Relaxed point defects in Cd5TeSe4 (R3m)

Each is one defect in a periodic cell, named by the atoms that it adds and removes. Nearby atoms may have rearranged, and its site needn't be the most stable one. Unless it was free, the lattice is the bulk crystal's, which may come from another functional.

One interstitial Se atom (Cd40Se33Te8, charge -1, atomic moments summing to 0.6 μB), relaxed in r2SCAN+rVV10:
81
Lattice="-8.7464 0 0 -4.3732 -7.5746 0 -4.3732 -2.5249 35.7026" pbc="T T T"
Cd -13.092 -7.561 0.071
Cd -6.511 -3.769 0.069
Te -8.529 -7.749 2.629
Te -2.23 -3.441 2.606
Te -12.917 -7.46 2.829
Te -6.643 -3.865 2.857
Cd -10.505 -6.009 3.369
Cd -6.463 -6.403 3.996
Cd -8.743 -2.405 3.983
Cd -4.492 -2.575 4.05
Se -10.683 -6.193 5.926
Se -6.54 -6.299 6.6
Se -8.696 -2.562 6.586
Se -4.312 -2.513 6.638
Cd -4.225 -5.089 7.282
Cd -6.505 -1.131 7.261
Cd -8.788 -5.103 7.419
Cd -2.042 -1.211 7.492
Se -11.781 -6.82 8.783
Te -9.027 -5.243 10.317
Te -2.162 -1.244 10.287
Te -4.888 -4.744 10.538
Te -6.566 -1.896 10.551
Cd -12.936 -7.472 11.143
Cd -11.174 -3.788 11.348
Cd -8.889 -7.816 11.369
Cd -7.156 -4.165 12.054
Se -13.125 -7.568 13.903
Se -8.773 -7.627 14.037
Se -10.975 -3.785 14.019
Se -6.714 -3.886 14.581
Cd -10.948 -6.312 14.809
Cd -4.418 -2.561 14.829
Cd -8.883 -2.394 14.936
Cd -6.532 -6.502 14.956
Se -10.953 -6.322 17.478
Se -4.419 -2.556 17.518
Se -6.583 -6.408 17.615
Se -8.831 -2.502 17.598
Cd -10.953 -8.827 18.303
Cd -13.127 -5.068 18.309
Cd -8.741 -5.043 18.286
Cd -2.268 -1.318 18.458
Se -10.952 -8.844 20.964
Se -13.136 -5.068 20.97
Se -8.763 -5.061 20.961
Se -15.341 -8.865 21.089
Cd -13.116 -7.572 21.793
Cd -8.77 -7.554 21.809
Cd -10.931 -3.821 21.816
Cd -6.559 -3.782 21.778
Se -13.127 -7.578 24.442
Se -6.566 -3.79 24.429
Se -8.756 -7.575 24.452
Se -10.938 -3.797 24.458
Cd -10.926 -6.305 25.26
Cd -6.549 -6.297 25.264
Cd -8.734 -2.513 25.263
Cd -4.362 -2.513 25.257
Se -10.914 -6.3 27.887
Se -6.552 -6.313 27.902
Se -8.742 -2.52 27.901
Se -4.363 -2.519 27.894
Cd -10.906 -8.807 28.701
Cd -13.085 -5.033 28.706
Cd -8.716 -5.029 28.738
Cd -15.281 -8.819 28.753
Se -10.921 -8.792 31.322
Se -13.079 -5.06 31.327
Se -15.299 -8.84 31.382
Se -8.729 -5.042 31.364
Cd -6.495 -3.74 32.085
Cd -13.092 -7.554 32.215
Cd -8.72 -7.55 32.227
Cd -10.901 -3.778 32.234
Se -6.479 -3.735 34.688
Se -13.091 -7.566 34.833
Se -8.738 -7.577 34.847
Se -10.926 -3.799 34.855
Cd -6.529 -6.229 35.554
Cd -8.667 -2.542 35.578

One interstitial Te atom (Cd40Se32Te9, charge -2), loosely relaxed in r2SCAN+rVV10:
81
Lattice="-8.7464 0 0 -4.3732 -7.5746 0 -4.3732 -2.5249 35.7026" pbc="T T T"
Cd -8.779 -7.451 0.037
Cd -2.186 -3.609 0.025
Te -12.959 -7.594 2.489
Te -6.728 -3.561 2.731
Te -8.628 -7.432 2.785
Te -2.389 -3.551 2.782
Cd -6.203 -6.127 3.636
Cd -10.89 -6.148 3.707
Cd -8.944 -2.33 4.002
Cd -4.598 -2.315 4.046
Se -6.629 -6.12 6.151
Se -11.191 -6.026 6.257
Se -8.645 -2.039 6.526
Se -4.428 -2.364 6.619
Cd -8.92 -4.582 6.84
Cd -4.611 -4.933 7.399
Cd -2.2 -0.964 7.369
Cd -10.311 -8.056 7.816
Te -8.61 -6.131 9.046
Te -4.313 -5.353 10.186
Te -2.302 -1.573 10.157
Cd -10.401 -4.318 10.349
Te -6.581 -1.599 10.4
Cd -13.22 -7.894 11.387
Cd -6.32 -4.099 11.649
Cd -8.808 -7.923 11.785
Te -8.754 -5.128 12.452
Se -13.134 -7.774 14.038
Se -6.3 -3.86 14.444
Se -11.149 -3.843 14.404
Se -8.779 -7.977 14.544
Cd -8.742 -2.819 14.697
Cd -6.591 -6.458 14.815
Cd -10.91 -6.392 14.886
Cd -4.31 -2.76 15.682
Se -8.731 -2.63 17.478
Se -10.951 -6.446 17.646
Se -6.559 -6.436 17.563
Cd -8.733 -5.123 18.297
Se -4.389 -2.648 18.292
Cd -10.823 -1.342 18.368
Cd -13.123 -5.272 18.484
Cd -6.664 -1.338 18.477
Se -8.751 -5.098 20.996
Se -15.275 -8.883 21.078
Se -10.981 -8.88 21.171
Se -13.132 -5.176 21.182
Cd -8.726 -7.611 21.778
Cd -10.925 -3.832 21.796
Cd -6.553 -3.841 21.826
Cd -13.136 -7.653 22
Se -8.752 -7.578 24.458
Se -10.941 -3.792 24.474
Se -6.575 -3.796 24.504
Se -13.135 -7.595 24.637
Cd -10.905 -6.294 25.271
Cd -6.578 -6.295 25.295
Cd -8.745 -2.553 25.321
Cd -4.364 -2.51 25.267
Se -10.953 -6.268 27.916
Se -6.582 -6.268 27.935
Se -4.4 -2.479 27.916
Se -8.773 -2.488 27.96
Cd -15.319 -8.774 28.737
Cd -10.939 -8.771 28.738
Cd -13.121 -4.989 28.731
Cd -8.753 -5.004 28.725
Se -8.759 -4.971 31.335
Se -15.34 -8.733 31.359
Se -10.97 -8.733 31.364
Se -13.139 -4.97 31.356
Cd -10.918 -3.682 32.134
Cd -13.14 -7.469 32.239
Cd -8.763 -7.46 32.202
Cd -6.566 -3.679 32.16
Se -10.932 -3.659 34.728
Se -13.164 -7.456 34.849
Se -8.782 -7.398 34.805
Se -6.629 -3.661 34.759
Cd -8.768 -9.956 35.468
Cd -10.959 -6.128 35.685

One interstitial Te atom (Cd40Se32Te9, charge -1, atomic moments summing to 0.6 μB), loosely relaxed in r2SCAN+rVV10:
81
Lattice="-8.7464 0 0 -4.3732 -7.5746 0 -4.3732 -2.5249 35.7026" pbc="T T T"
Cd -8.776 -7.459 0.01
Cd -2.202 -3.624 0.028
Te -13.041 -7.533 2.561
Te -6.74 -3.561 2.748
Te -8.676 -7.441 2.776
Te -2.399 -3.579 2.803
Cd -10.914 -6.168 3.737
Cd -6.337 -6.121 3.678
Cd -8.954 -2.328 3.959
Cd -4.597 -2.32 4.031
Se -6.706 -6.103 6.229
Se -11.166 -6.013 6.316
Se -8.607 -1.994 6.499
Se -4.442 -2.343 6.631
Cd -8.968 -4.503 6.839
Cd -2.175 -1.012 7.269
Cd -4.631 -4.919 7.365
Cd -10.276 -8.024 7.853
Te -8.545 -6.016 9.102
Te -2.288 -1.451 10.12
Te -4.306 -5.338 10.161
Cd -10.494 -4.165 10.241
Te -6.634 -1.654 10.362
Cd -13.189 -7.858 11.41
Cd -6.249 -4.086 11.686
Cd -8.84 -8.134 11.814
Te -8.752 -5.269 12.135
Se -13.089 -7.732 14.046
Se -11.03 -3.866 14.136
Se -6.4 -3.898 14.382
Se -8.746 -7.972 14.487
Cd -6.545 -6.495 14.89
Cd -10.866 -6.363 14.904
Cd -8.765 -2.714 14.852
Cd -4.236 -2.846 15.445
Se -8.73 -2.633 17.546
Se -10.938 -6.435 17.605
Se -6.55 -6.449 17.586
Se -4.362 -2.676 18.037
Cd -8.72 -5.143 18.356
Cd -10.844 -1.351 18.444
Cd -6.592 -1.34 18.45
Cd -13.109 -5.26 18.503
Se -8.749 -5.108 21.021
Se -15.293 -8.898 21.101
Se -10.957 -8.896 21.114
Se -13.128 -5.163 21.155
Cd -8.735 -7.614 21.831
Cd -10.919 -3.845 21.843
Cd -6.553 -3.841 21.858
Cd -13.114 -7.657 21.957
Se -8.756 -7.578 24.484
Se -10.941 -3.795 24.496
Se -6.574 -3.796 24.511
Se -13.132 -7.595 24.588
Cd -10.916 -6.299 25.304
Cd -6.565 -6.3 25.316
Cd -8.742 -2.54 25.339
Cd -4.365 -2.511 25.295
Se -10.956 -6.269 27.941
Se -6.581 -6.269 27.95
Se -4.402 -2.478 27.937
Se -8.773 -2.484 27.972
Cd -8.753 -5 28.749
Cd -15.32 -8.775 28.763
Cd -10.942 -8.772 28.767
Cd -13.124 -4.987 28.756
Se -15.34 -8.739 31.388
Se -10.971 -8.739 31.396
Se -13.144 -4.972 31.383
Se -8.765 -4.969 31.365
Cd -8.763 -7.463 32.215
Cd -10.929 -3.685 32.163
Cd -6.569 -3.684 32.182
Cd -13.141 -7.47 32.251
Se -8.786 -7.416 34.829
Se -10.946 -3.674 34.771
Se -6.618 -3.671 34.796
Se -13.173 -7.461 34.874
Cd -8.764 -9.962 35.519
Cd -10.961 -6.154 35.688

One interstitial Cd atom (Cd41Se32Te8, charge +2), relaxed in r2SCAN+rVV10:
81
Lattice="-8.7464 0 0 -4.3732 -7.5746 0 -4.3732 -2.5249 35.7026" pbc="T T T"
Cd -9.165 -5.288 1.946
Te -12.996 -7.476 2.737
Te -6.734 -3.866 2.734
Te -4.248 -0.379 2.849
Te -2.455 -3.475 2.859
Cd -6.46 -6.423 4.022
Cd -8.82 -2.336 4.023
Cd -10.903 -6.237 4.075
Cd -4.845 -2.734 4.446
Se -10.88 -6.271 6.631
Se -6.522 -6.261 6.588
Se -8.691 -2.489 6.586
Se -4.348 -2.503 6.891
Cd -8.682 -4.987 7.546
Cd -4.318 -5.075 7.636
Cd -6.562 -1.175 7.639
Cd -2.035 -1.156 7.559
Te -8.667 -5.001 10.278
Te -2.243 -1.28 10.288
Te -4.327 -5.12 10.371
Te -6.614 -1.189 10.373
Cd -8.746 -7.497 11.46
Cd -10.861 -3.792 11.453
Cd -6.452 -3.722 11.452
Cd -13.218 -7.614 11.567
Se -8.735 -7.561 14.043
Se -10.921 -3.78 14.039
Se -6.549 -3.78 14.043
Se -13.127 -7.58 14.133
Cd -10.899 -6.283 14.906
Cd -6.549 -6.274 14.94
Cd -8.717 -2.531 14.939
Cd -4.345 -2.5 14.901
Se -10.928 -6.312 17.52
Se -8.74 -2.538 17.549
Se -4.362 -2.521 17.513
Se -6.562 -6.309 17.551
Cd -10.906 -8.822 18.346
Cd -13.094 -5.029 18.348
Cd -15.281 -8.824 18.364
Cd -8.734 -5.044 18.386
Se -15.309 -8.844 20.998
Se -10.931 -8.84 20.98
Se -13.117 -5.052 20.982
Se -8.75 -5.058 21.017
Cd -13.102 -7.563 21.778
Cd -8.733 -7.572 21.803
Cd -10.922 -3.777 21.805
Cd -6.538 -3.774 21.78
Se -13.118 -7.582 24.433
Se -6.558 -3.796 24.438
Se -8.75 -7.591 24.462
Se -10.94 -3.795 24.463
Cd -10.921 -6.31 25.223
Cd -6.543 -6.307 25.203
Cd -8.728 -2.517 25.201
Cd -4.366 -2.525 25.243
Se -10.946 -6.33 27.907
Se -6.561 -6.332 27.885
Se -4.396 -2.552 27.929
Se -8.75 -2.531 27.884
Cd -15.304 -8.846 28.618
Cd -8.735 -5.047 28.602
Cd -10.934 -8.834 28.672
Cd -13.116 -5.067 28.67
Se -15.339 -8.871 31.332
Se -8.756 -5.065 31.303
Se -10.954 -8.852 31.39
Se -13.131 -5.084 31.39
Cd -13.154 -7.606 31.989
Cd -8.743 -7.556 32.068
Cd -10.912 -3.806 32.071
Cd -6.573 -3.806 32.06
Se -8.749 -7.584 34.763
Se -10.938 -3.798 34.767
Se -6.474 -3.752 34.756
Se -13.184 -7.625 34.991
Cd -10.867 -6.28 35.547
Cd -17.422 -10.061 35.631
Cd -6.694 -6.184 35.599
Cd -8.695 -2.714 35.589

Te in place of one Cd atom (Cd39Se32Te9, charge +2), relaxed in r2SCAN+rVV10:
80
Lattice="-8.7464 0 0 -4.3732 -7.5746 0 -4.3732 -2.5249 35.7026" pbc="T T T"
Te -4.439 -7.181 2.71
Te -7.23 -3.753 2.796
Te -10.334 -3.694 2.815
Te -4.41 -0.417 2.792
Te -4.388 -3.014 3.791
Cd -10.833 -6.237 3.918
Cd -6.724 -6.274 3.994
Cd -8.658 -1.814 4.308
Se -4.294 -2.496 6.441
Se -10.864 -6.272 6.518
Se -6.548 -6.22 6.58
Se -8.703 -2.422 6.779
Cd -8.712 -4.999 7.543
Cd -4.28 -5.025 7.468
Cd -6.452 -1.154 7.525
Cd -2.108 -1.094 7.575
Te -4.329 -5.013 10.209
Te -8.725 -5.016 10.289
Te -6.473 -1.25 10.262
Te -2.211 -1.227 10.301
Cd -13.058 -7.54 11.359
Cd -6.498 -3.767 11.426
Cd -8.718 -7.498 11.513
Cd -10.893 -3.747 11.45
Se -13.107 -7.579 13.951
Se -10.93 -3.784 14.028
Se -6.542 -3.789 14.004
Se -8.74 -7.568 14.079
Cd -10.929 -6.294 14.898
Cd -6.506 -6.296 14.885
Cd -8.712 -2.502 14.871
Cd -4.35 -2.517 14.913
Se -10.944 -6.318 17.503
Se -6.552 -6.319 17.491
Se -8.744 -2.528 17.478
Se -4.376 -2.536 17.516
Cd -15.285 -8.83 18.34
Cd -8.728 -5.039 18.327
Cd -10.919 -8.828 18.354
Cd -13.106 -5.043 18.371
Se -15.31 -8.845 20.966
Se -10.942 -8.846 20.978
Se -13.129 -5.058 20.993
Se -8.753 -5.058 20.955
Cd -13.111 -7.571 21.809
Cd -8.733 -7.565 21.789
Cd -10.916 -3.779 21.797
Cd -6.557 -3.78 21.806
Se -8.749 -7.581 24.435
Se -10.934 -3.793 24.442
Se -13.126 -7.58 24.453
Se -6.57 -3.792 24.451
Cd -10.917 -6.304 25.24
Cd -6.549 -6.302 25.249
Cd -4.36 -2.516 25.239
Cd -8.736 -2.513 25.258
Se -10.944 -6.328 27.909
Se -6.582 -6.325 27.916
Se -8.77 -2.525 27.928
Se -4.394 -2.545 27.909
Cd -15.324 -8.833 28.696
Cd -10.928 -8.835 28.694
Cd -13.117 -5.057 28.679
Cd -8.749 -5.04 28.685
Se -15.389 -8.881 31.392
Se -10.965 -8.884 31.391
Se -13.171 -5.13 31.371
Se -8.803 -5.073 31.379
Cd -13.164 -7.644 32.115
Cd -10.993 -3.826 32.118
Cd -6.582 -3.829 32.113
Cd -8.791 -7.57 32.164
Se -13.182 -7.766 34.835
Se -11.04 -3.911 34.833
Se -6.569 -3.928 34.826
Se -8.814 -7.587 34.895
Cd -8.789 -2.725 35.467
Cd -4.425 -2.558 35.542
Cd -15.302 -6.426 35.644
Cd -11.042 -6.415 35.632

Te in place of one Cd atom (Cd39Se32Te9, charge +1, atomic moments summing to 0.6 μB), loosely relaxed in r2SCAN+rVV10:
80
Lattice="-8.7464 0 0 -4.3732 -7.5746 0 -4.3732 -2.5249 35.7026" pbc="T T T"
Te -4.476 -7.241 2.778
Te -10.258 -3.756 2.766
Te -7.214 -3.796 2.796
Te -4.464 -0.371 2.813
Te -4.336 -3.136 3.153
Cd -10.903 -6.207 3.979
Cd -6.753 -6.286 4.063
Cd -8.609 -1.894 4.361
Se -4.321 -2.455 6.346
Se -10.906 -6.261 6.572
Se -6.542 -6.234 6.64
Se -8.721 -2.382 6.849
Cd -4.301 -4.864 7.415
Cd -8.724 -4.975 7.482
Cd -6.354 -1.198 7.495
Cd -2.281 -1.177 7.519
Te -4.335 -5.005 10.195
Te -8.723 -5.003 10.271
Te -6.488 -1.218 10.27
Te -2.185 -1.214 10.289
Cd -13.054 -7.508 11.363
Cd -10.9 -3.735 11.414
Cd -6.493 -3.744 11.395
Cd -8.697 -7.491 11.467
Se -13.115 -7.564 13.971
Se -10.93 -3.777 14.016
Se -6.548 -3.779 13.997
Se -8.745 -7.556 14.059
Cd -10.926 -6.282 14.879
Cd -6.522 -6.283 14.869
Cd -8.716 -2.496 14.85
Cd -4.351 -2.504 14.875
Se -10.938 -6.309 17.502
Se -6.551 -6.308 17.492
Se -8.741 -2.521 17.476
Se -4.371 -2.525 17.499
Cd -15.282 -8.821 18.328
Cd -10.913 -8.821 18.338
Cd -8.725 -5.03 18.325
Cd -13.102 -5.03 18.355
Se -15.308 -8.844 20.963
Se -10.94 -8.844 20.972
Se -13.127 -5.055 20.988
Se -8.75 -5.054 20.96
Cd -13.108 -7.568 21.81
Cd -8.731 -7.565 21.791
Cd -10.916 -3.777 21.802
Cd -6.553 -3.777 21.812
Se -8.752 -7.586 24.437
Se -10.935 -3.8 24.447
Se -13.129 -7.587 24.456
Se -6.574 -3.797 24.457
Cd -10.92 -6.31 25.259
Cd -6.552 -6.308 25.268
Cd -8.74 -2.519 25.281
Cd -4.361 -2.521 25.251
Se -10.948 -6.345 27.916
Se -6.588 -6.341 27.926
Se -4.394 -2.564 27.906
Se -8.775 -2.546 27.94
Cd -15.331 -8.85 28.732
Cd -10.926 -8.855 28.716
Cd -13.121 -5.072 28.711
Cd -8.755 -5.06 28.732
Se -15.387 -8.895 31.402
Se -10.95 -8.903 31.385
Se -13.165 -5.123 31.38
Se -8.802 -5.097 31.404
Cd -13.149 -7.65 32.113
Cd -8.787 -7.594 32.235
Cd -10.98 -3.833 32.192
Cd -6.585 -3.84 32.172
Se -13.149 -7.751 34.783
Se -8.798 -7.6 34.932
Se -11.006 -3.881 34.875
Se -6.582 -3.904 34.853
Cd -15.26 -6.421 35.646
Cd -8.769 -2.656 35.639
Cd -4.416 -2.577 35.631
Cd -11.035 -6.394 35.669

Cd in place of one Se atom (Cd41Se31Te8, charge +2), relaxed in r2SCAN+rVV10:
80
Lattice="-8.7464 0 0 -4.3732 -7.5746 0 -4.3732 -2.5249 35.7026" pbc="T T T"
Te -13.376 -7.743 2.708
Te -8.959 -7.242 2.709
Te -10.771 -4.125 2.727
Te -6.336 -3.67 2.779
Cd -3.921 -2.243 3.029
Cd -6.622 -6.188 3.771
Cd -8.658 -2.66 3.78
Cd -11.332 -6.535 4.027
Se -6.692 -6.356 6.456
Se -8.823 -2.662 6.467
Se -11.015 -6.388 6.625
Cd -2.1 -1.241 7.345
Cd -8.795 -5.109 7.511
Cd -6.922 -1.247 7.548
Cd -4.521 -5.481 7.59
Cd -4.382 -2.55 8.342
Te -2.03 -1.165 10.211
Te -8.794 -5.086 10.26
Te -4.393 -4.974 10.323
Te -6.528 -1.287 10.315
Cd -8.615 -7.569 11.468
Cd -6.681 -3.819 11.545
Cd -10.847 -3.661 11.463
Cd -12.997 -7.484 11.624
Se -8.707 -7.569 14.03
Se -10.911 -3.748 14.026
Se -6.541 -3.769 14.096
Se -13.071 -7.533 14.162
Cd -6.538 -6.273 14.987
Cd -10.828 -6.24 14.962
Cd -8.713 -2.5 14.982
Cd -4.32 -2.485 14.963
Se -10.904 -6.293 17.541
Se -4.362 -2.517 17.54
Se -6.549 -6.308 17.565
Se -8.738 -2.515 17.561
Cd -15.282 -8.818 18.424
Cd -10.901 -8.805 18.4
Cd -13.083 -5.027 18.403
Cd -8.709 -5.021 18.43
Se -15.301 -8.836 21.021
Se -10.925 -8.832 21
Se -13.11 -5.048 21.002
Se -8.737 -5.045 21.025
Cd -13.092 -7.556 21.848
Cd -6.529 -3.766 21.845
Cd -8.725 -7.557 21.852
Cd -10.91 -3.773 21.854
Se -13.12 -7.575 24.467
Se -8.748 -7.57 24.47
Se -10.931 -3.792 24.472
Se -6.557 -3.785 24.464
Cd -10.92 -6.3 25.288
Cd -6.543 -6.294 25.275
Cd -8.728 -2.51 25.276
Cd -4.353 -2.507 25.268
Se -10.938 -6.316 27.932
Se -6.561 -6.311 27.918
Se -8.746 -2.528 27.92
Se -4.368 -2.52 27.909
Cd -15.288 -8.822 28.7
Cd -10.911 -8.833 28.701
Cd -13.108 -5.025 28.695
Cd -8.731 -5.037 28.708
Se -10.938 -8.875 31.367
Se -15.318 -8.843 31.367
Se -8.779 -5.071 31.375
Se -13.155 -5.026 31.361
Cd -13.1 -7.549 32.041
Cd -8.75 -7.583 32.128
Cd -10.942 -3.779 32.125
Cd -6.595 -3.8 32.167
Se -13.116 -7.569 34.728
Se -8.792 -7.605 34.82
Se -10.97 -3.822 34.816
Se -6.628 -3.835 34.868
Cd -13.172 -10.058 35.501
Cd -15.304 -6.381 35.521
Cd -4.396 -2.545 35.533
Cd -10.959 -6.329 35.618

Cd in place of one Se atom (Cd41Se31Te8, charge -2), loosely relaxed in r2SCAN+rVV10:
80
Lattice="-8.7464 0 0 -4.3732 -7.5746 0 -4.3732 -2.5249 35.7026" pbc="T T T"
Cd -8.837 -7.543 0.189
Cd -4.491 -7.521 0.233
Cd -6.676 -3.756 0.23
Cd -2.286 -3.731 0.236
Te -4.651 -0.657 2.86
Te -13.269 -7.438 3.036
Te -6.906 -4.035 2.98
Te -2.488 -3.69 3.012
Cd -10.684 -6.253 3.901
Cd -7.074 -6.65 3.989
Cd -8.929 -2.45 4.072
Cd -4.812 -3.113 4.761
Cd -4.675 -5.723 5.989
Se -10.832 -6.512 6.563
Se -7.071 -6.615 6.661
Se -8.48 -2.354 6.654
Cd -5.089 -1.188 6.808
Cd -3.561 -3.656 7.393
Cd -9.007 -4.782 7.451
Cd -1.982 -1.428 7.689
Te -6.328 -1.242 9.755
Te -4.354 -4.942 9.946
Te -8.735 -4.938 10.318
Te -1.955 -1.149 10.531
Cd -12.67 -7.42 11.097
Cd -6.447 -3.59 11.199
Cd -8.72 -7.543 11.254
Cd -11.012 -3.765 11.394
Se -12.978 -7.482 13.814
Se -6.482 -3.704 13.869
Se -8.688 -7.511 13.954
Se -10.885 -3.742 14.054
Cd -6.427 -6.243 14.644
Cd -8.648 -2.4 14.684
Cd -10.849 -6.267 14.842
Cd -4.316 -2.434 14.793
Se -6.5 -6.267 17.343
Se -8.703 -2.47 17.375
Se -10.883 -6.278 17.504
Se -4.343 -2.483 17.468
Cd -15.241 -8.765 18.24
Cd -8.651 -4.979 18.233
Cd -10.896 -8.8 18.302
Cd -13.075 -5.003 18.282
Se -15.289 -8.786 20.907
Se -13.113 -5.012 20.949
Se -8.724 -5 20.904
Se -10.927 -8.804 20.965
Cd -13.097 -7.521 21.809
Cd -8.714 -7.508 21.767
Cd -10.897 -3.723 21.765
Cd -6.535 -3.741 21.817
Se -8.769 -7.528 24.426
Se -10.954 -3.737 24.425
Se -13.148 -7.532 24.465
Se -6.588 -3.749 24.47
Cd -6.576 -6.26 25.331
Cd -10.936 -6.246 25.298
Cd -8.76 -2.468 25.329
Cd -4.379 -2.46 25.302
Se -10.979 -6.273 27.946
Se -6.618 -6.281 27.976
Se -8.799 -2.489 27.976
Se -4.425 -2.487 27.95
Cd -10.964 -8.778 28.838
Cd -13.151 -4.999 28.823
Cd -15.345 -8.791 28.854
Cd -8.785 -4.999 28.857
Se -15.409 -8.828 31.488
Se -11.024 -8.805 31.473
Se -13.207 -5.05 31.455
Se -8.838 -5.017 31.492
Cd -6.609 -3.747 32.348
Cd -13.207 -7.549 32.381
Cd -8.821 -7.529 32.381
Cd -11.028 -3.764 32.388
Se -13.26 -7.567 35.002
Se -8.869 -7.537 35.005
Se -11.087 -3.779 35.005
Se -6.656 -3.764 34.966

Cd in place of one Se atom (Cd41Se31Te8, charge +1, atomic moments summing to 0.5 μB), relaxed in r2SCAN+rVV10:
80
Lattice="-8.7464 0 0 -4.3732 -7.5746 0 -4.3732 -2.5249 35.7026" pbc="T T T"
Te -13.317 -7.718 2.749
Te -8.923 -7.252 2.736
Te -10.742 -4.116 2.759
Te -6.345 -3.684 2.791
Cd -3.931 -2.271 3.092
Cd -6.588 -6.201 3.851
Cd -8.64 -2.632 3.867
Cd -11.272 -6.523 4.121
Se -6.615 -6.208 6.494
Se -8.684 -2.647 6.515
Se -11.028 -6.403 6.678
Cd -4.397 -5.013 7.418
Cd -8.849 -5.132 7.512
Cd -6.604 -1.31 7.531
Cd -1.633 -0.943 7.454
Cd -4.14 -2.365 7.962
Te -2.277 -1.322 10.178
Te -4.492 -5.215 10.315
Te -8.781 -5.065 10.265
Te -6.767 -1.299 10.387
Cd -8.865 -7.586 11.366
Cd -11.021 -3.885 11.368
Cd -6.574 -3.822 11.517
Cd -13.25 -7.621 11.674
Se -8.752 -7.589 13.973
Se -10.952 -3.778 13.972
Se -6.583 -3.803 14.11
Se -13.156 -7.585 14.233
Cd -10.881 -6.271 14.882
Cd -4.357 -2.505 14.893
Cd -6.611 -6.301 14.972
Cd -8.764 -2.557 14.958
Se -10.92 -6.299 17.497
Se -4.363 -2.513 17.504
Se -6.575 -6.307 17.58
Se -8.754 -2.533 17.568
Cd -10.907 -8.809 18.346
Cd -13.091 -5.024 18.349
Cd -15.29 -8.819 18.401
Cd -8.74 -5.033 18.42
Se -15.304 -8.837 21.022
Se -10.927 -8.831 20.972
Se -13.112 -5.047 20.975
Se -8.744 -5.048 21.035
Cd -13.09 -7.552 21.823
Cd -8.731 -7.563 21.84
Cd -10.92 -3.773 21.842
Cd -6.527 -3.762 21.818
Se -13.116 -7.573 24.456
Se -8.746 -7.57 24.47
Se -10.931 -3.791 24.473
Se -6.553 -3.782 24.452
Cd -10.917 -6.3 25.287
Cd -6.538 -6.291 25.269
Cd -8.724 -2.509 25.27
Cd -4.352 -2.507 25.272
Se -10.933 -6.316 27.932
Se -6.557 -6.31 27.914
Se -8.742 -2.527 27.916
Se -4.364 -2.52 27.913
Cd -15.282 -8.819 28.717
Cd -10.908 -8.831 28.717
Cd -13.104 -5.026 28.712
Cd -8.725 -5.035 28.723
Se -10.934 -8.878 31.373
Se -15.312 -8.838 31.372
Se -8.775 -5.069 31.38
Se -13.152 -5.029 31.368
Cd -13.09 -7.55 32.088
Cd -8.746 -7.581 32.165
Cd -10.94 -3.774 32.155
Cd -6.589 -3.802 32.212
Se -13.109 -7.572 34.752
Se -8.78 -7.602 34.836
Se -10.961 -3.816 34.827
Se -6.613 -3.833 34.888
Cd -13.157 -10.061 35.571
Cd -15.292 -6.377 35.595
Cd -4.381 -2.538 35.611
Cd -10.952 -6.324 35.667

Cd in place of one Se atom (Cd41Se31Te8, charge -1, atomic moments summing to 0.5 μB), relaxed in r2SCAN+rVV10:
80
Lattice="-8.7464 0 0 -4.3732 -7.5746 0 -4.3732 -2.5249 35.7026" pbc="T T T"
Cd -4.487 -7.518 0.231
Cd -6.675 -3.767 0.245
Cd -2.288 -3.741 0.163
Cd -4.477 -0.016 0.168
Te -2.469 -3.72 2.945
Te -4.619 -0.673 2.87
Te -6.917 -4.014 3.012
Te -13.261 -7.444 3.053
Cd -10.646 -6.256 3.875
Cd -7.068 -6.636 3.975
Cd -8.972 -2.454 4.081
Cd -4.751 -3.125 4.694
Cd -4.607 -5.766 5.905
Se -10.809 -6.522 6.536
Se -7.016 -6.563 6.647
Se -8.637 -2.407 6.678
Cd -5.051 -1.143 6.89
Cd -3.724 -3.613 7.355
Cd -8.976 -4.848 7.52
Cd -2.055 -1.364 7.726
Te -6.347 -1.225 9.765
Te -4.327 -4.924 9.884
Te -8.71 -4.951 10.36
Te -1.98 -1.134 10.54
Cd -12.689 -7.405 11.095
Cd -6.41 -3.581 11.193
Cd -8.749 -7.551 11.306
Cd -10.996 -3.758 11.391
Se -12.969 -7.464 13.805
Se -6.465 -3.694 13.858
Se -8.679 -7.509 13.987
Se -10.881 -3.733 14.048
Cd -6.417 -6.227 14.656
Cd -8.639 -2.393 14.674
Cd -4.308 -2.435 14.822
Cd -10.84 -6.253 14.852
Se -6.499 -6.257 17.351
Se -8.698 -2.461 17.365
Se -10.883 -6.268 17.511
Se -4.338 -2.476 17.489
Cd -15.232 -8.755 18.245
Cd -8.653 -4.967 18.238
Cd -10.895 -8.79 18.308
Cd -13.074 -4.997 18.293
Se -15.287 -8.787 20.913
Se -8.721 -5.002 20.91
Se -10.926 -8.802 20.97
Se -13.112 -5.012 20.959
Cd -13.095 -7.52 21.813
Cd -8.711 -7.511 21.774
Cd -10.895 -3.726 21.767
Cd -6.532 -3.738 21.82
Se -8.764 -7.533 24.432
Se -10.951 -3.741 24.427
Se -13.144 -7.534 24.467
Se -6.581 -3.75 24.473
Cd -6.57 -6.261 25.331
Cd -10.931 -6.249 25.298
Cd -8.755 -2.47 25.323
Cd -4.37 -2.464 25.311
Se -10.982 -6.274 27.945
Se -6.621 -6.285 27.975
Se -8.806 -2.488 27.969
Se -4.426 -2.494 27.958
Cd -10.969 -8.781 28.824
Cd -13.155 -5.007 28.827
Cd -8.786 -4.996 28.846
Cd -15.348 -8.792 28.859
Se -15.412 -8.829 31.494
Se -11.032 -8.809 31.46
Se -13.215 -5.06 31.461
Se -8.846 -5.02 31.484
Cd -6.619 -3.746 32.332
Cd -13.203 -7.559 32.39
Cd -8.833 -7.534 32.362
Cd -11.035 -3.768 32.377
Se -13.248 -7.599 35.018
Se -8.884 -7.545 34.993
Se -11.101 -3.797 35.004
Se -6.648 -3.762 34.957
